Relaxed structures: Fm-3m Pd(110) on Pmc21 ScAlN2(110) [wurtzite (10-10)]

3 cells of Pd(110) on 1 of ScAlN2(110), with [1-1-2] along [001]; the film is strained by +3.4% and +0.5% in the plane and −1.6% along its normal. The learned potential PET-MAD placed the film on the substrate, for up to three pairs of terminations. DFT then relaxed up to 6 Å on each side of the interface, with the rest of the substrate held and the rest of the film rigid, and the same atoms of each slab alone.

The interface (Al14N28Pd27Sc14), relaxed in r2SCAN+rVV10:
83
Lattice="4.9339 0 0 0 6.7844 0 0 0 44.8" pbc="T T F"
Sc 2.516 4.677 6.996
N 4.404 1.122 7.113
N 4.497 4.73 7.155
Al 2.668 1.223 7.477
N 1.935 6.409 7.928
Sc 4.923 2.88 7.986
Al 0.035 6.357 7.962
N 2.164 2.896 8.09
N 4.607 6.376 9.924
N 4.436 2.754 10.014
Al 2.566 2.873 10.008
Sc 2.455 6.293 9.956
N 1.969 1.298 10.818
Al 0.078 1.21 10.888
Sc 4.924 4.517 10.931
N 2.157 4.477 10.975
Sc 2.464 1.184 12.816
N 4.626 1.225 12.792
N 4.437 4.391 12.919
Al 2.559 4.495 12.861
N 1.97 2.951 13.728
Al 0.092 2.847 13.786
Sc 4.931 6.158 13.832
N 2.159 6.117 13.855
Sc 2.464 2.81 15.712
N 4.626 2.852 15.689
N 4.437 6.018 15.816
Al 2.559 6.121 15.757
N 1.97 4.577 16.625
Sc 4.931 1 16.728
Al 0.092 4.473 16.683
N 2.159 0.959 16.752
Sc 2.464 4.436 18.608
N 4.626 4.478 18.585
N 4.437 0.86 18.712
Al 2.559 0.963 18.654
N 1.97 6.203 19.521
N 2.159 2.585 19.648
Sc 4.931 2.627 19.625
Al 0.092 6.1 19.579
Al 2.554 2.587 21.543
Sc 2.457 6.093 21.514
N 4.617 6.121 21.465
N 4.439 2.501 21.609
Al 0.092 0.94 22.453
N 1.971 1.064 22.458
N 2.138 4.214 22.485
Sc 4.924 4.29 22.483
N 4.599 0.905 24.343
Al 2.528 4.243 24.369
Sc 2.43 0.959 24.49
N 4.391 4.175 24.462
Al 0.047 2.571 25.137
N 2.057 5.848 25.186
N 1.892 2.772 25.324
Sc 4.924 5.885 25.516
Pd 4.263 1.279 27.225
Pd 1.226 3.425 27.202
Pd 2.612 5.775 27.181
Pd 0.189 5.765 28.427
Pd 1.84 1.225 28.497
Pd 3.596 3.529 28.489
Pd 1.082 3.527 29.836
Pd 2.701 5.781 29.816
Pd 4.345 1.258 29.896
Pd 1.888 1.255 31.203
Pd 3.531 3.531 31.197
Pd 0.245 5.775 31.184
Pd 4.355 1.258 32.557
Pd 1.066 3.52 32.557
Pd 2.711 5.781 32.557
Pd 1.89 1.258 33.877
Pd 3.534 3.52 33.877
Pd 0.245 5.781 33.877
Pd 4.362 1.263 35.218
Pd 1.073 3.524 35.218
Pd 2.718 5.786 35.218
Pd 1.896 1.26 36.617
Pd 3.54 3.522 36.617
Pd 0.251 5.783 36.617
Pd 4.363 1.257 37.839
Pd 1.073 3.519 37.839
Pd 2.718 5.78 37.839

The strained slab of Fm-3m Pd(110) alone (Pd27), relaxed in r2SCAN+rVV10:
27
Lattice="4.9339 0 0 0 6.7844 0 0 0 24" pbc="T T F"
Pd 4.345 1.251 6.729
Pd 1.056 3.513 6.729
Pd 2.701 5.774 6.729
Pd 1.877 1.251 7.917
Pd 3.522 3.513 7.917
Pd 0.233 5.774 7.917
Pd 4.342 1.251 9.34
Pd 1.053 3.513 9.34
Pd 2.698 5.774 9.34
Pd 1.874 1.251 10.657
Pd 3.519 3.512 10.657
Pd 0.229 5.774 10.657
Pd 4.34 1.251 12.011
Pd 1.051 3.512 12.011
Pd 2.696 5.774 12.011
Pd 1.875 1.251 13.33
Pd 3.52 3.512 13.33
Pd 0.23 5.774 13.33
Pd 4.348 1.255 14.672
Pd 1.058 3.517 14.672
Pd 2.703 5.778 14.672
Pd 1.881 1.253 16.071
Pd 3.526 3.514 16.071
Pd 0.236 5.776 16.071
Pd 4.348 1.25 17.293
Pd 1.059 3.511 17.293
Pd 2.703 5.773 17.293
